Relaxed structures from a DFT study of H at the coincidence interface of Cu(111) with Si-terminated 3C-SiC(111)

They can include metastable forms and reference structures, such as a clean host or a free molecule. Learned potentials proposed many of the starting structures, and made any amorphous part.

A periodic cell (C36Cu91HSi36), relaxed in r2SCAN with the first 31 atoms held:
164
Lattice="8.8487 2.1895 0 -6.3205 6.5684 0 0 0 24.6907" pbc="T T T"
Si -6.311 6.565 21.035
Si -2.102 2.193 21.056
Si 0.854 2.906 21.062
Si 3.801 3.646 21.059
Si -4.214 4.379 21.062
Si -1.255 5.106 21.078
Si 1.691 5.828 21.056
Si -3.354 7.295 21.056
Si -0.404 8.031 21.062
C 4.23 1.941 21.624
C 2.111 4.128 21.624
C 5.064 4.869 21.624
C 1.278 1.195 21.674
C 7.186 2.686 21.674
C -0.829 3.401 21.689
C -2.945 5.589 21.689
C 0.008 6.327 21.689
C 2.941 7.057 21.674
Cu 1.317 2.078 23.549
Cu -1.25 2.238 23.498
Cu 6.401 2.279 23.549
Cu -0.014 4.308 23.487
Cu -2.566 4.429 23.487
Cu -3.741 6.535 23.498
Cu 1.226 6.544 23.498
Cu -6.311 6.565 23.499
Cu -1.185 6.579 23.487
Cu 3.686 6.581 23.549
Cu 3.895 2.175 23.578
Cu 2.481 4.3 23.578
Cu 5.029 4.463 23.578
Cu -0.007 1.451 0.899
Cu 2.558 1.458 0.909
Cu 5.099 1.456 0.903
Cu -1.278 3.65 0.874
Cu 1.257 3.617 0.9
Cu 3.802 3.647 0.919
Cu 6.319 3.663 0.908
Cu 0.018 5.813 0.876
Cu 2.529 5.82 0.907
Cu -5.043 5.854 0.899
Cu -2.503 5.855 0.875
Cu 5.05 5.866 0.902
Cu 1.287 8.013 0.899
Cu -1.25 5.106 2.946
Cu 1.279 0.729 2.963
Cu -2.524 2.925 2.958
Cu 0.002 2.912 2.956
Cu 2.541 2.913 2.973
Cu 5.074 2.915 2.973
Cu 7.595 2.914 2.96
Cu -3.777 5.121 2.957
Cu 1.277 5.095 2.958
Cu 3.803 5.11 2.973
Cu -2.503 7.297 2.962
Cu 0.024 7.287 2.959
Cu 2.545 7.296 2.963
Cu -1.259 2.187 5.013
Cu 1.277 2.184 5.021
Cu 3.814 2.187 5.029
Cu 6.338 2.182 5.024
Cu -2.515 4.382 5.017
Cu 0.016 4.371 5.018
Cu 2.545 4.366 5.028
Cu 5.068 4.378 5.025
Cu -6.305 6.565 5.014
Cu -3.767 6.573 5.022
Cu -1.24 6.562 5.026
Cu 1.285 6.551 5.019
Cu 3.811 6.568 5.019
Cu 0.008 1.453 7.061
Cu 2.557 1.462 7.085
Cu 5.086 1.459 7.096
Cu -1.252 3.647 7.071
Cu 1.286 3.634 7.093
Cu 3.815 3.642 7.105
Cu 6.331 3.648 7.081
Cu -5.034 5.842 7.06
Cu -2.504 5.84 7.094
Cu 0.027 5.82 7.091
Cu 2.555 5.819 7.077
Cu 5.069 5.84 7.09
Cu 1.286 8.007 7.059
Cu 1.286 0.737 9.107
Cu -2.555 2.914 9.139
Cu 0.025 2.885 9.123
Cu 7.593 2.883 9.096
Cu -3.777 5.136 9.136
Cu 0.045 7.272 9.144
Cu 2.566 7.281 9.1
Cu 2.565 2.907 9.181
Cu 5.081 2.918 9.182
Cu -1.238 5.132 9.159
Cu 1.307 5.077 9.154
Cu 3.812 5.098 9.178
Cu -2.479 7.312 9.163
H -1.235 3.617 10.175
Cu -6.297 6.558 11.115
Cu -1.313 2.108 11.202
Cu 6.339 2.12 11.212
Cu 1.243 2.208 11.224
Cu 1.352 6.525 11.182
Cu -3.764 6.635 11.183
Cu 3.871 6.593 11.205
Cu -2.526 4.423 11.3
Cu 0.032 4.378 11.307
Cu 2.56 4.375 11.346
Cu -1.215 6.568 11.285
Cu 3.805 2.187 11.357
Cu 5.065 4.357 11.36
Si -1.254 5.107 13.437
Si 1.706 5.843 13.45
Si -6.312 6.567 13.444
Si 2.946 0.736 13.45
Si 0.838 2.942 13.454
Si 3.801 3.648 13.472
Si -4.175 4.376 13.453
Si 6.754 4.359 13.453
Si -0.423 8.005 13.454
C 1.263 1.228 14.102
C 4.218 1.942 14.114
C 7.168 2.657 14.109
C -0.845 3.404 14.12
C 2.116 4.141 14.116
C 5.073 4.86 14.114
C -2.934 5.605 14.116
C 0.015 6.314 14.116
C 2.976 7.055 14.1
Si 1.269 1.22 15.999
Si 4.22 1.944 16.014
Si 7.171 2.666 16.001
Si -0.838 3.404 16.01
Si 2.117 4.137 16.015
Si 5.068 4.861 16.014
Si -2.939 5.598 16.009
Si 0.012 6.32 16.009
Si 2.966 7.054 15.999
C -0.417 1.699 16.628
C 2.534 2.431 16.634
C 5.489 3.157 16.634
C -2.521 3.894 16.639
C 0.429 4.617 16.64
C 3.383 5.352 16.634
C -4.626 6.085 16.626
C -1.673 6.81 16.639
C 1.278 7.535 16.628
Si -0.414 1.7 18.521
Si 2.537 2.429 18.531
Si 5.488 3.161 18.531
Si -2.522 3.893 18.537
Si 0.429 4.616 18.537
Si 3.379 5.35 18.531
Si -4.626 6.081 18.52
Si -1.672 6.81 18.537
Si 1.274 7.537 18.521
C 3.801 3.646 19.145
C -6.311 6.565 19.143
C -2.093 2.189 19.152
C 0.849 2.909 19.155
C -4.21 4.383 19.154
C -1.255 5.106 19.17
C 1.691 5.838 19.152
C -3.362 7.29 19.152
C -0.404 8.026 19.154

A periodic cell (C36Cu91HSi36), relaxed in r2SCAN with the first 31 atoms held:
164
Lattice="8.8487 2.1895 0 -6.3205 6.5684 0 0 0 24.6907" pbc="T T T"
Si -6.311 6.565 21.035
Si -2.102 2.193 21.056
Si 0.854 2.906 21.062
Si 3.801 3.646 21.059
Si -4.214 4.379 21.062
Si -1.255 5.106 21.078
Si 1.691 5.828 21.056
Si -3.354 7.295 21.056
Si -0.404 8.031 21.062
C 4.23 1.941 21.624
C 2.111 4.128 21.624
C 5.064 4.869 21.624
C 1.278 1.195 21.674
C 7.186 2.686 21.674
C -0.829 3.401 21.689
C -2.945 5.589 21.689
C 0.008 6.327 21.689
C 2.941 7.057 21.674
Cu 1.317 2.078 23.549
Cu -1.25 2.238 23.498
Cu 6.401 2.279 23.549
Cu -0.014 4.308 23.487
Cu -2.566 4.429 23.487
Cu -3.741 6.535 23.498
Cu 1.226 6.544 23.498
Cu -6.311 6.565 23.499
Cu -1.185 6.579 23.487
Cu 3.686 6.581 23.549
Cu 3.895 2.175 23.578
Cu 2.481 4.3 23.578
Cu 5.029 4.463 23.578
Cu -0.008 1.456 0.898
Cu 2.557 1.461 0.907
Cu 5.099 1.46 0.903
Cu 1.256 3.622 0.901
Cu -1.28 3.654 0.874
Cu 3.801 3.652 0.918
Cu 6.318 3.667 0.908
Cu 0.017 5.816 0.876
Cu 2.528 5.823 0.907
Cu -5.044 5.857 0.898
Cu -2.504 5.859 0.876
Cu 5.048 5.87 0.901
Cu 1.285 8.017 0.899
Cu -1.253 5.114 2.949
Cu 1.277 0.737 2.96
Cu -2.526 2.934 2.957
Cu 0 2.922 2.955
Cu 2.541 2.92 2.968
Cu 5.072 2.924 2.971
Cu 7.593 2.924 2.959
Cu -3.779 5.126 2.957
Cu 1.273 5.104 2.96
Cu 3.802 5.118 2.974
Cu -2.504 7.304 2.96
Cu 0.021 7.294 2.959
Cu 2.542 7.302 2.958
Cu 0.012 0.006 5.006
Cu -1.263 2.204 5.011
Cu 1.277 2.197 5.012
Cu 3.814 2.197 5.026
Cu 6.337 2.195 5.021
Cu -2.517 4.395 5.025
Cu 0.01 4.383 5.025
Cu 2.54 4.376 5.023
Cu 5.066 4.391 5.023
Cu -3.771 6.582 5.018
Cu -1.244 6.575 5.03
Cu 1.28 6.564 5.021
Cu 3.805 6.58 5.018
Cu 0.007 1.47 7.038
Cu 2.556 1.479 7.078
Cu 5.085 1.476 7.096
Cu 1.282 3.645 7.088
Cu -1.263 3.664 7.088
Cu 3.814 3.66 7.094
Cu 6.327 3.67 7.078
Cu 0.021 5.838 7.099
Cu 2.545 5.828 7.077
Cu -5.039 5.855 7.059
Cu -2.506 5.858 7.098
Cu 5.058 5.859 7.088
Cu 1.286 8.027 7.059
Cu 1.308 0.746 9.084
Cu 7.565 2.907 9.083
Cu -0.006 2.961 9.111
Cu -3.777 5.15 9.142
Cu 0.04 7.292 9.148
Cu 2.557 7.282 9.097
Cu 2.575 2.935 9.166
Cu 5.08 2.945 9.178
Cu -2.551 2.959 9.15
Cu -1.249 5.128 9.183
Cu 1.288 5.086 9.164
Cu 3.805 5.116 9.171
Cu -2.479 7.331 9.162
H 0 1.481 10.132
Cu 2.546 8.733 11.134
Cu 6.318 2.131 11.215
Cu -1.338 2.18 11.201
Cu 1.258 2.269 11.223
Cu 1.347 6.548 11.19
Cu -3.762 6.645 11.191
Cu 3.874 6.608 11.207
Cu 3.795 2.207 11.347
Cu -2.505 4.42 11.269
Cu -0.003 4.398 11.281
Cu 2.558 4.406 11.347
Cu 5.067 4.383 11.347
Cu -1.224 6.572 11.279
Si -1.252 5.102 13.435
Si 2.538 8.743 13.448
Si 2.947 0.733 13.453
Si 0.845 2.932 13.457
Si 3.803 3.646 13.471
Si -4.182 4.373 13.452
Si 6.755 4.357 13.457
Si 1.709 5.836 13.452
Si -0.423 8.003 13.453
C 1.265 1.218 14.108
C 4.219 1.939 14.114
C 7.168 2.654 14.108
C -0.841 3.401 14.115
C 2.118 4.135 14.119
C 5.074 4.858 14.113
C -2.933 5.598 14.11
C 0.015 6.31 14.112
C 2.974 7.046 14.111
Si 1.27 1.215 16.001
Si 4.22 1.941 16.014
Si 7.171 2.664 16.001
Si -0.836 3.401 16.009
Si 2.119 4.133 16.016
Si 5.069 4.858 16.014
Si -2.937 5.594 16.007
Si 0.012 6.316 16.008
Si 2.966 7.048 16.002
C -0.416 1.696 16.628
C 2.535 2.427 16.636
C 5.489 3.155 16.635
C -2.519 3.891 16.638
C 0.43 4.615 16.639
C 3.384 5.348 16.637
C -4.624 6.08 16.628
C -1.672 6.807 16.637
C 1.278 7.532 16.628
Si -0.413 1.698 18.521
Si 2.538 2.427 18.532
Si 5.488 3.159 18.532
Si -2.521 3.891 18.536
Si 0.43 4.614 18.537
Si 3.38 5.348 18.532
Si -4.625 6.078 18.521
Si -1.672 6.808 18.536
Si 1.274 7.536 18.521
C 3.802 3.644 19.146
C -6.311 6.564 19.143
C -2.093 2.188 19.152
C 0.849 2.907 19.155
C -4.209 4.381 19.155
C -1.255 5.105 19.169
C 1.691 5.837 19.152
C -3.362 7.288 19.152
C -0.404 8.025 19.154

A periodic cell (C36Cu91HSi36), relaxed in r2SCAN with the first 31 atoms held:
164
Lattice="8.8487 2.1895 0 -6.3205 6.5684 0 0 0 24.6907" pbc="T T T"
Si -6.311 6.565 21.035
Si -2.102 2.193 21.056
Si 0.854 2.906 21.062
Si 3.801 3.646 21.059
Si -4.214 4.379 21.062
Si -1.255 5.106 21.078
Si 1.691 5.828 21.056
Si -3.354 7.295 21.056
Si -0.404 8.031 21.062
C 4.23 1.941 21.624
C 2.111 4.128 21.624
C 5.064 4.869 21.624
C 1.278 1.195 21.674
C 7.186 2.686 21.674
C -0.829 3.401 21.689
C -2.945 5.589 21.689
C 0.008 6.327 21.689
C 2.941 7.057 21.674
Cu 1.317 2.078 23.549
Cu -1.25 2.238 23.498
Cu 6.401 2.279 23.549
Cu -0.014 4.308 23.487
Cu -2.566 4.429 23.487
Cu -3.741 6.535 23.498
Cu 1.226 6.544 23.498
Cu -6.311 6.565 23.499
Cu -1.185 6.579 23.487
Cu 3.686 6.581 23.549
Cu 3.895 2.175 23.578
Cu 2.481 4.3 23.578
Cu 5.029 4.463 23.578
Cu -0.008 1.43 0.895
Cu 2.556 1.436 0.905
Cu 5.097 1.436 0.898
Cu -1.28 3.629 0.872
Cu 1.256 3.597 0.897
Cu 3.8 3.627 0.914
Cu 6.318 3.642 0.905
Cu -5.044 5.833 0.897
Cu -2.505 5.834 0.872
Cu 0.017 5.791 0.869
Cu 2.528 5.799 0.903
Cu 5.049 5.847 0.9
Cu 1.285 7.992 0.895
Cu 0.001 2.87 2.949
Cu -1.252 5.064 2.939
Cu 0.02 7.244 2.946
Cu 1.277 0.689 2.959
Cu -2.525 2.884 2.952
Cu 2.538 2.872 2.965
Cu 5.07 2.875 2.962
Cu 7.594 2.873 2.952
Cu -3.779 5.08 2.954
Cu 1.274 5.056 2.951
Cu 3.8 5.071 2.965
Cu -2.505 7.255 2.954
Cu 2.541 7.255 2.954
Cu -1.259 2.127 5.004
Cu 1.276 2.123 5.015
Cu 3.81 2.124 5.015
Cu 6.333 2.119 5.002
Cu -2.515 4.321 5.012
Cu 0.014 4.306 5.008
Cu 2.54 4.307 5.014
Cu 5.062 4.319 5.008
Cu -3.77 6.512 5.018
Cu -1.244 6.498 5.015
Cu 1.278 6.494 5.007
Cu 3.805 6.511 5.01
Cu 2.542 8.693 5.005
Cu 6.324 3.566 7.045
Cu 1.279 7.933 7.043
Cu 0.008 1.373 7.051
Cu 2.555 1.383 7.083
Cu 5.078 1.371 7.073
Cu -1.253 3.562 7.068
Cu 1.285 3.551 7.082
Cu 3.807 3.564 7.081
Cu 0.019 5.731 7.069
Cu 2.541 5.745 7.06
Cu -5.038 5.764 7.058
Cu -2.506 5.758 7.089
Cu 5.061 5.763 7.066
Cu 1.285 0.644 9.105
Cu -2.543 2.825 9.106
Cu 0.014 2.807 9.115
Cu 5.078 2.807 9.125
Cu 7.58 2.792 9.071
Cu -3.778 5.031 9.131
Cu 1.29 4.972 9.142
Cu 3.791 5.014 9.133
Cu 0.036 7.15 9.102
Cu 2.556 7.192 9.091
Cu 2.565 2.814 9.179
Cu -1.242 4.988 9.156
Cu -2.485 7.204 9.159
Cu -1.248 2.003 11.061
Cu 6.314 1.96 11.143
Cu 2.535 8.647 11.11
Cu 1.238 2.115 11.227
Cu 4.982 4.199 11.178
Cu -2.531 4.321 11.217
Cu -1.223 6.408 11.246
Cu 1.355 6.412 11.158
Cu -3.793 6.522 11.197
Cu 3.862 6.482 11.204
Cu 0.005 4.25 11.263
Cu 3.8 2.044 11.362
Cu 2.541 4.267 11.356
H -2.37 2.555 12.083
Si 0.018 0.019 13.429
Si 2.948 0.75 13.447
Si 0.854 2.956 13.446
Si -1.253 5.129 13.425
Si 1.714 5.859 13.441
Si -0.423 8.022 13.428
Si 3.816 3.664 13.46
Si -4.185 4.402 13.451
Si -2.094 2.209 13.643
C 1.267 1.243 14.104
C 4.224 1.957 14.109
C 7.17 2.675 14.103
C -0.825 3.435 14.135
C 2.126 4.157 14.112
C -2.931 5.619 14.113
C 0.02 6.333 14.104
C 2.971 7.076 14.105
C 5.059 4.889 14.153
Si 1.272 1.233 15.999
Si 4.222 1.956 16.01
Si 7.171 2.678 16.013
Si -0.827 3.427 16.03
Si 2.122 4.15 16.013
Si 5.056 4.882 16.039
Si -2.937 5.612 16.008
Si 0.013 6.334 16.001
Si 2.965 7.069 16
C -0.414 1.713 16.629
C 2.538 2.443 16.632
C 5.488 3.171 16.638
C -2.518 3.91 16.646
C 0.437 4.636 16.643
C 3.375 5.37 16.646
C -4.624 6.098 16.626
C -1.67 6.823 16.636
C 1.277 7.549 16.628
Si -0.412 1.708 18.524
Si 2.539 2.436 18.531
Si 5.488 3.168 18.535
Si -2.52 3.903 18.542
Si 0.432 4.626 18.541
Si 3.377 5.359 18.538
Si -4.624 6.088 18.521
Si -1.671 6.818 18.536
Si 1.274 7.546 18.523
C 0.01 0.004 19.142
C 3.801 3.654 19.146
C 5.917 1.465 19.155
C -2.092 2.196 19.152
C 0.85 2.916 19.154
C -4.209 4.39 19.156
C -1.253 5.114 19.171
C 1.69 5.848 19.156
C -3.361 7.297 19.151

A periodic cell (C36Cu91HSi36), relaxed in r2SCAN with the first 31 atoms held:
164
Lattice="8.8487 2.1895 0 -6.3205 6.5684 0 0 0 24.6907" pbc="T T T"
Si -6.311 6.565 21.035
Si -2.102 2.193 21.056
Si 0.854 2.906 21.062
Si 3.801 3.646 21.059
Si -4.214 4.379 21.062
Si -1.255 5.106 21.078
Si 1.691 5.828 21.056
Si -3.354 7.295 21.056
Si -0.404 8.031 21.062
C 4.23 1.941 21.624
C 2.111 4.128 21.624
C 5.064 4.869 21.624
C 1.278 1.195 21.674
C 7.186 2.686 21.674
C -0.829 3.401 21.689
C -2.945 5.589 21.689
C 0.008 6.327 21.689
C 2.941 7.057 21.674
Cu 1.317 2.078 23.549
Cu -1.25 2.238 23.498
Cu 6.401 2.279 23.549
Cu -0.014 4.308 23.487
Cu -2.566 4.429 23.487
Cu -3.741 6.535 23.498
Cu 1.226 6.544 23.498
Cu -6.311 6.565 23.499
Cu -1.185 6.579 23.487
Cu 3.686 6.581 23.549
Cu 3.895 2.175 23.578
Cu 2.481 4.3 23.578
Cu 5.029 4.463 23.578
Cu -0.007 1.453 0.901
Cu 2.557 1.459 0.907
Cu 5.099 1.458 0.903
Cu 1.256 3.619 0.9
Cu 3.802 3.648 0.917
Cu -1.278 3.652 0.876
Cu 6.32 3.664 0.91
Cu 0.018 5.816 0.875
Cu 2.529 5.821 0.906
Cu -5.043 5.856 0.9
Cu -2.503 5.856 0.876
Cu 5.051 5.867 0.9
Cu 1.287 8.016 0.901
Cu -1.249 5.11 2.947
Cu 1.278 0.732 2.964
Cu -2.52 2.928 2.962
Cu 0.002 2.918 2.96
Cu 2.54 2.914 2.967
Cu 5.074 2.919 2.972
Cu 7.597 2.92 2.966
Cu -3.775 5.121 2.957
Cu 1.275 5.102 2.955
Cu 3.806 5.113 2.966
Cu -2.503 7.3 2.958
Cu 0.024 7.292 2.959
Cu 2.546 7.299 2.963
Cu -1.255 2.196 5.026
Cu 1.278 2.188 5.02
Cu 3.813 2.19 5.023
Cu 6.341 2.191 5.027
Cu -2.507 4.389 5.024
Cu 0.015 4.381 5.025
Cu 2.545 4.373 5.009
Cu 5.072 4.386 5.025
Cu -6.303 6.569 5.02
Cu -3.768 6.572 5.018
Cu -1.242 6.573 5.024
Cu 1.282 6.561 5.021
Cu 3.814 6.57 5.018
Cu 0.012 1.459 7.071
Cu 2.556 1.452 7.077
Cu 5.085 1.469 7.098
Cu 1.26 3.627 7.074
Cu 3.84 3.634 7.08
Cu -1.248 3.658 7.102
Cu 6.336 3.658 7.09
Cu -5.03 5.841 7.068
Cu -2.499 5.849 7.096
Cu 0.013 5.844 7.095
Cu 2.552 5.853 7.062
Cu 5.085 5.852 7.09
Cu 1.287 8.025 7.072
H 2.556 4.363 8.159
Cu 1.289 0.751 9.108
Cu 7.596 2.916 9.115
Cu -3.766 5.138 9.145
Cu 2.568 7.309 9.114
Cu -2.533 2.934 9.166
Cu -0.014 2.906 9.153
Cu 2.563 2.887 9.207
Cu 5.095 2.921 9.189
Cu -1.245 5.114 9.183
Cu 1.26 5.094 9.189
Cu 3.837 5.123 9.206
Cu -2.475 7.316 9.159
Cu 0.048 7.289 9.15
Cu 0.023 0.01 11.124
Cu 6.344 2.132 11.224
Cu -1.309 2.16 11.195
Cu 1.227 2.233 11.214
Cu 1.352 6.541 11.194
Cu 3.873 6.609 11.214
Cu -3.766 6.655 11.183
Cu -2.509 4.419 11.275
Cu -0.006 4.37 11.278
Cu -1.217 6.566 11.276
Cu 3.806 2.206 11.352
Cu 2.553 4.394 11.377
Cu 5.079 4.377 11.358
Si 2.947 0.734 13.448
Si -1.253 5.104 13.433
Si -6.311 6.565 13.448
Si 0.841 2.936 13.452
Si 3.805 3.646 13.474
Si -4.181 4.375 13.452
Si 6.75 4.36 13.452
Si 1.71 5.843 13.452
Si -0.422 8.002 13.455
C 1.265 1.225 14.105
C 4.22 1.939 14.115
C 7.167 2.658 14.106
C -0.844 3.402 14.112
C 2.117 4.138 14.115
C 5.072 4.86 14.118
C -2.933 5.601 14.11
C 0.015 6.31 14.114
C 2.975 7.055 14.108
Si 1.27 1.218 16
Si 4.221 1.942 16.014
Si 7.17 2.666 16.002
Si -0.837 3.402 16.007
Si 2.118 4.135 16.014
Si 5.068 4.86 16.015
Si -2.937 5.596 16.006
Si 0.012 6.318 16.008
Si 2.966 7.053 16.001
C -0.416 1.698 16.627
C 2.535 2.43 16.634
C 5.488 3.157 16.635
C -2.52 3.893 16.638
C 0.429 4.615 16.638
C 3.382 5.351 16.635
C -4.624 6.084 16.627
C -1.672 6.808 16.638
C 1.277 7.535 16.628
Si -0.414 1.7 18.521
Si 2.538 2.428 18.531
Si 5.488 3.16 18.532
Si -2.521 3.892 18.536
Si 0.429 4.615 18.536
Si 3.379 5.349 18.532
Si -4.625 6.08 18.52
Si -1.672 6.809 18.536
Si 1.274 7.537 18.521
C 3.801 3.646 19.146
C -6.311 6.565 19.142
C -2.093 2.189 19.152
C 0.849 2.908 19.154
C -4.209 4.382 19.154
C -1.255 5.105 19.169
C 1.69 5.838 19.152
C -3.362 7.29 19.152
C -0.404 8.026 19.154

A periodic cell (C36Cu91HSi36), relaxed in r2SCAN with the first 31 atoms held:
164
Lattice="8.8487 2.1895 0 -6.3205 6.5684 0 0 0 24.6907" pbc="T T T"
Si -6.311 6.565 21.035
Si -2.102 2.193 21.056
Si 0.854 2.906 21.062
Si 3.801 3.646 21.059
Si -4.214 4.379 21.062
Si -1.255 5.106 21.078
Si 1.691 5.828 21.056
Si -3.354 7.295 21.056
Si -0.404 8.031 21.062
C 4.23 1.941 21.624
C 2.111 4.128 21.624
C 5.064 4.869 21.624
C 1.278 1.195 21.674
C 7.186 2.686 21.674
C -0.829 3.401 21.689
C -2.945 5.589 21.689
C 0.008 6.327 21.689
C 2.941 7.057 21.674
Cu 1.317 2.078 23.549
Cu -1.25 2.238 23.498
Cu 6.401 2.279 23.549
Cu -0.014 4.308 23.487
Cu -2.566 4.429 23.487
Cu -3.741 6.535 23.498
Cu 1.226 6.544 23.498
Cu -6.311 6.565 23.499
Cu -1.185 6.579 23.487
Cu 3.686 6.581 23.549
Cu 3.895 2.175 23.578
Cu 2.481 4.3 23.578
Cu 5.029 4.463 23.578
Cu -0.017 1.453 0.897
Cu 2.547 1.459 0.908
Cu 5.09 1.456 0.901
Cu -1.288 3.65 0.874
Cu 1.246 3.619 0.9
Cu 3.792 3.649 0.918
Cu 6.31 3.663 0.908
Cu 0.008 5.813 0.875
Cu 2.519 5.821 0.908
Cu -5.053 5.854 0.9
Cu -2.514 5.855 0.875
Cu 5.039 5.867 0.901
Cu 1.277 8.014 0.9
Cu -1.271 5.105 2.944
Cu 1.259 0.733 2.961
Cu -2.542 2.926 2.958
Cu -0.018 2.915 2.957
Cu 2.521 2.916 2.969
Cu 5.056 2.918 2.967
Cu 7.579 2.918 2.96
Cu -3.796 5.12 2.958
Cu 1.255 5.098 2.959
Cu 3.784 5.113 2.972
Cu -2.523 7.298 2.956
Cu 0.005 7.287 2.954
Cu 2.526 7.298 2.965
Cu -1.287 2.192 5.019
Cu 1.249 2.189 5.018
Cu 3.785 2.191 5.014
Cu 6.315 2.185 5.013
Cu 8.839 2.189 5.017
Cu -2.544 4.38 5.025
Cu -0.017 4.374 5.023
Cu 2.515 4.373 5.025
Cu 5.039 4.379 5.021
Cu -3.797 6.574 5.016
Cu -1.271 6.562 5.016
Cu 1.255 6.556 5.021
Cu 3.782 6.569 5.025
Cu -0.023 1.461 7.06
Cu 2.519 1.469 7.071
Cu 5.049 1.462 7.062
Cu -1.292 3.647 7.091
Cu 1.243 3.643 7.087
Cu 3.772 3.646 7.096
Cu 6.294 3.651 7.076
Cu -5.068 5.843 7.066
Cu -2.541 5.837 7.087
Cu -0.019 5.827 7.09
Cu 2.512 5.825 7.084
Cu 5.028 5.836 7.095
Cu 1.252 8.02 7.061
Cu 1.244 0.746 9.105
Cu -0.044 2.91 9.136
Cu 7.565 2.917 9.099
Cu -3.819 5.125 9.144
Cu -2.56 7.294 9.12
Cu 0.014 7.275 9.125
Cu 2.518 7.289 9.11
Cu -2.577 2.928 9.157
Cu 2.496 2.927 9.164
Cu 5.036 2.953 9.151
Cu -1.291 5.094 9.175
Cu 1.239 5.083 9.16
Cu 3.759 5.104 9.181
H 4.966 1.457 10.13
Cu 8.823 2.191 11.12
Cu 6.316 2.134 11.231
Cu -1.354 2.157 11.178
Cu 1.177 2.227 11.203
Cu 1.312 6.529 11.195
Cu -3.829 6.635 11.195
Cu 3.823 6.596 11.22
Cu -2.561 4.408 11.267
Cu -0.051 4.363 11.265
Cu -1.262 6.536 11.302
Cu 3.719 2.212 11.363
Cu 2.507 4.389 11.353
Cu 5.034 4.376 11.364
Si -1.244 5.113 13.44
Si -6.299 6.567 13.449
Si 2.96 0.737 13.451
Si 0.849 2.935 13.45
Si 3.809 3.639 13.477
Si -4.171 4.376 13.45
Si 6.76 4.357 13.452
Si 1.717 5.842 13.452
Si -0.406 8.006 13.457
C 1.276 1.226 14.106
C 4.232 1.938 14.126
C 7.182 2.662 14.115
C -0.837 3.406 14.107
C 2.124 4.136 14.114
C 5.079 4.858 14.111
C -2.925 5.601 14.112
C 0.028 6.311 14.121
C 2.984 7.054 14.104
Si 1.278 1.219 16.001
Si 4.228 1.942 16.018
Si 7.179 2.668 16.004
Si -0.831 3.403 16.007
Si 2.123 4.134 16.015
Si 5.074 4.858 16.014
Si -2.931 5.596 16.008
Si 0.02 6.318 16.011
Si 2.973 7.053 16.001
C -0.409 1.7 16.629
C 2.542 2.43 16.637
C 5.496 3.157 16.637
C -2.515 3.892 16.637
C 0.435 4.615 16.64
C 3.388 5.35 16.633
C -4.618 6.084 16.627
C -1.665 6.807 16.641
C 1.285 7.536 16.63
Si -0.409 1.701 18.522
Si 2.542 2.428 18.532
Si 5.492 3.16 18.532
Si -2.518 3.892 18.536
Si 0.433 4.614 18.537
Si 3.383 5.349 18.531
Si -4.621 6.08 18.521
Si -1.668 6.808 18.537
Si 1.278 7.537 18.522
C 3.805 3.646 19.146
C -6.308 6.566 19.143
C -2.089 2.189 19.152
C 0.853 2.908 19.156
C -4.206 4.382 19.154
C -1.252 5.105 19.17
C 1.694 5.838 19.152
C -3.358 7.289 19.152
C -0.4 8.026 19.155
